Relaxed surfaces of NiSiMg (P4/nmm)

Miller indices refer to the conventional cell with roughly a = 3.8 Å, c = 6.0 Å. A slab's termination, or an adsorbate's site, needn't be the most stable one. Unless it was free, the lattice is the bulk crystal's, which may come from another functional.

A (001) slab with H added as an adsorbate (HMg16Ni16Si16), relaxed in RPBE with the first 24 atoms held:
49
Lattice="7.8657 0 0 0 7.8657 0 0 0 24.3751" pbc="T T F"
Mg 2.95 2.95 6.042
Mg 6.882 2.95 6.042
Mg 2.95 6.882 6.042
Mg 6.882 6.882 6.042
Si 0.983 0.983 6.611
Si 4.916 0.983 6.611
Si 0.983 4.916 6.611
Si 4.916 4.916 6.611
Ni 2.95 0.983 7.924
Ni 6.882 0.983 7.924
Ni 0.983 2.95 7.924
Ni 4.916 2.95 7.924
Ni 2.95 4.916 7.924
Ni 6.882 4.916 7.924
Ni 0.983 6.882 7.924
Ni 4.916 6.882 7.924
Si 2.95 2.95 9.199
Si 6.882 2.95 9.199
Si 2.95 6.882 9.199
Si 6.882 6.882 9.199
Mg 0.983 0.983 9.903
Mg 4.916 0.983 9.903
Mg 0.983 4.916 9.903
Mg 4.916 4.916 9.903
Mg 2.95 2.95 11.983
Mg 6.882 2.95 11.996
Mg 2.95 6.882 11.996
Mg 6.882 6.882 11.989
Si 1 1 12.689
Si 4.899 1 12.689
Si 1 4.899 12.689
Si 4.899 4.899 12.689
Ni 6.882 1.009 13.926
Ni 6.882 4.891 13.926
Ni 1.009 6.882 13.926
Ni 4.891 6.882 13.926
Ni 2.95 1.015 14.045
Ni 1.015 2.95 14.045
Ni 4.884 2.95 14.045
Ni 2.95 4.884 14.045
Si 6.882 6.882 15.199
Si 6.882 2.95 15.298
Si 2.95 6.882 15.298
Si 2.95 2.95 15.361
Mg 0.926 0.926 15.836
Mg 4.973 0.926 15.836
Mg 0.926 4.973 15.836
Mg 4.973 4.973 15.836
H 2.95 2.95 16.913

A (001) slab with H added as an adsorbate (HMg16Ni16Si16), relaxed in RPBE with the first 24 atoms held:
49
Lattice="7.8657 0 0 0 7.8657 0 0 0 24.3751" pbc="T T F"
Mg 2.95 2.95 6.042
Mg 6.882 2.95 6.042
Mg 2.95 6.882 6.042
Mg 6.882 6.882 6.042
Si 0.983 0.983 6.611
Si 4.916 0.983 6.611
Si 0.983 4.916 6.611
Si 4.916 4.916 6.611
Ni 2.95 0.983 7.924
Ni 6.882 0.983 7.924
Ni 0.983 2.95 7.924
Ni 4.916 2.95 7.924
Ni 2.95 4.916 7.924
Ni 6.882 4.916 7.924
Ni 0.983 6.882 7.924
Ni 4.916 6.882 7.924
Si 2.95 2.95 9.199
Si 6.882 2.95 9.199
Si 2.95 6.882 9.199
Si 6.882 6.882 9.199
Mg 0.983 0.983 9.903
Mg 4.916 0.983 9.903
Mg 0.983 4.916 9.903
Mg 4.916 4.916 9.903
Mg 2.932 2.932 11.981
Mg 6.9 2.932 11.981
Mg 2.932 6.9 11.981
Mg 6.9 6.9 11.981
Si 0.983 0.983 12.686
Si 4.916 0.983 12.691
Si 0.983 4.916 12.691
Si 4.916 4.916 12.665
Ni 4.916 2.954 13.922
Ni 2.954 4.916 13.922
Ni 6.878 4.916 13.922
Ni 4.916 6.878 13.922
Ni 2.933 0.983 13.998
Ni 6.899 0.983 13.998
Ni 0.983 2.933 13.998
Ni 0.983 6.899 13.998
Si 2.964 2.964 15.229
Si 6.868 2.964 15.229
Si 2.964 6.868 15.229
Si 6.868 6.868 15.229
Mg 4.916 0.983 15.824
Mg 0.983 4.916 15.824
Mg 4.916 4.916 15.841
Mg 0.983 0.983 16.127
H 0.983 0.983 17.882

A (001) slab with CO added as an adsorbate (CMg16Ni16OSi16), relaxed in RPBE with the first 24 atoms held:
50
Lattice="7.8657 0 0 0 7.8657 0 0 0 24.3751" pbc="T T F"
Mg 2.95 2.95 6.042
Mg 6.882 2.95 6.042
Mg 2.95 6.882 6.042
Mg 6.882 6.882 6.042
Si 0.983 0.983 6.611
Si 4.916 0.983 6.611
Si 0.983 4.916 6.611
Si 4.916 4.916 6.611
Ni 2.95 0.983 7.924
Ni 6.882 0.983 7.924
Ni 0.983 2.95 7.924
Ni 4.916 2.95 7.924
Ni 2.95 4.916 7.924
Ni 6.882 4.916 7.924
Ni 0.983 6.882 7.924
Ni 4.916 6.882 7.924
Si 2.95 2.95 9.199
Si 6.882 2.95 9.199
Si 2.95 6.882 9.199
Si 6.882 6.882 9.199
Mg 0.983 0.983 9.903
Mg 4.916 0.983 9.903
Mg 0.983 4.916 9.903
Mg 4.916 4.916 9.903
Mg 2.935 2.953 11.989
Mg 6.875 2.952 11.967
Mg 2.92 6.874 11.969
Mg 6.88 6.879 11.998
Si 0.968 0.975 12.677
Si 4.914 0.985 12.669
Si 0.965 4.924 12.677
Si 4.902 4.903 12.7
Ni 2.935 0.944 13.948
Ni 0.957 2.95 13.933
Ni 4.866 6.885 13.918
Ni 6.886 0.99 13.99
Ni 4.933 2.937 13.959
Ni 6.882 4.915 14.002
Ni 2.911 4.953 13.995
Ni 0.986 6.886 14.002
Si 2.933 2.934 15.13
Si 6.844 6.888 15.219
Si 6.885 2.936 15.268
Si 2.945 6.9 15.36
Mg 4.894 0.951 15.833
Mg 4.877 4.95 15.816
Mg 0.983 0.962 15.996
Mg 0.982 4.99 15.965
C 0.103 2.84 16.933
O 0.457 3.834 17.624

A (001) slab with CO added as an adsorbate (CMg16Ni16OSi16), relaxed in RPBE with the first 24 atoms held:
50
Lattice="7.8657 0 0 0 7.8657 0 0 0 24.3751" pbc="T T F"
Mg 2.95 2.95 6.042
Mg 6.882 2.95 6.042
Mg 2.95 6.882 6.042
Mg 6.882 6.882 6.042
Si 0.983 0.983 6.611
Si 4.916 0.983 6.611
Si 0.983 4.916 6.611
Si 4.916 4.916 6.611
Ni 2.95 0.983 7.924
Ni 6.882 0.983 7.924
Ni 0.983 2.95 7.924
Ni 4.916 2.95 7.924
Ni 2.95 4.916 7.924
Ni 6.882 4.916 7.924
Ni 0.983 6.882 7.924
Ni 4.916 6.882 7.924
Si 2.95 2.95 9.199
Si 6.882 2.95 9.199
Si 2.95 6.882 9.199
Si 6.882 6.882 9.199
Mg 0.983 0.983 9.903
Mg 4.916 0.983 9.903
Mg 0.983 4.916 9.903
Mg 4.916 4.916 9.903
Mg 2.945 2.938 11.987
Mg 6.897 2.935 11.984
Mg 2.948 6.884 11.986
Mg 6.894 6.887 11.987
Si 0.986 0.981 12.677
Si 4.917 0.976 12.7
Si 0.991 4.915 12.7
Si 4.916 4.916 12.672
Ni 4.925 2.953 13.941
Ni 6.879 4.907 13.941
Ni 2.945 0.971 13.988
Ni 6.892 0.976 13.985
Ni 0.991 2.94 13.985
Ni 2.961 4.91 13.961
Ni 0.996 6.888 13.988
Ni 4.922 6.871 13.961
Si 2.97 2.947 15.27
Si 6.879 2.953 15.274
Si 2.966 6.866 15.289
Si 6.885 6.862 15.27
Mg 4.921 0.984 15.833
Mg 0.982 4.911 15.833
Mg 0.984 0.982 15.883
Mg 4.928 4.904 15.861
C 1.621 0.346 17.932
O 1.923 0.043 19.003

A (001) slab with CO added as an adsorbate (CMg16Ni16OSi16), relaxed in RPBE with the first 24 atoms held:
50
Lattice="7.8657 0 0 0 7.8657 0 0 0 24.3751" pbc="T T F"
Mg 2.95 2.95 6.042
Mg 6.882 2.95 6.042
Mg 2.95 6.882 6.042
Mg 6.882 6.882 6.042
Si 0.983 0.983 6.611
Si 4.916 0.983 6.611
Si 0.983 4.916 6.611
Si 4.916 4.916 6.611
Ni 2.95 0.983 7.924
Ni 6.882 0.983 7.924
Ni 0.983 2.95 7.924
Ni 4.916 2.95 7.924
Ni 2.95 4.916 7.924
Ni 6.882 4.916 7.924
Ni 0.983 6.882 7.924
Ni 4.916 6.882 7.924
Si 2.95 2.95 9.199
Si 6.882 2.95 9.199
Si 2.95 6.882 9.199
Si 6.882 6.882 9.199
Mg 0.983 0.983 9.903
Mg 4.916 0.983 9.903
Mg 0.983 4.916 9.903
Mg 4.916 4.916 9.903
Mg 2.952 2.95 11.968
Mg 6.885 2.95 11.999
Mg 2.951 6.882 11.999
Mg 6.885 6.882 11.984
Si 0.987 0.984 12.686
Si 4.917 0.985 12.685
Si 0.987 4.915 12.686
Si 4.917 4.914 12.685
Ni 2.953 1.005 13.99
Ni 6.885 0.99 13.96
Ni 1.01 2.95 13.988
Ni 4.9 2.95 13.991
Ni 2.953 4.894 13.99
Ni 6.885 4.909 13.96
Ni 0.992 6.882 13.963
Ni 4.911 6.882 13.958
Si 2.953 2.95 15.295
Si 6.886 2.95 15.264
Si 2.952 6.882 15.264
Si 6.884 6.882 15.281
Mg 0.955 0.954 15.846
Mg 4.949 0.951 15.843
Mg 0.955 4.945 15.846
Mg 4.949 4.948 15.843
C 2.931 2.95 17.135
O 2.934 2.95 18.331
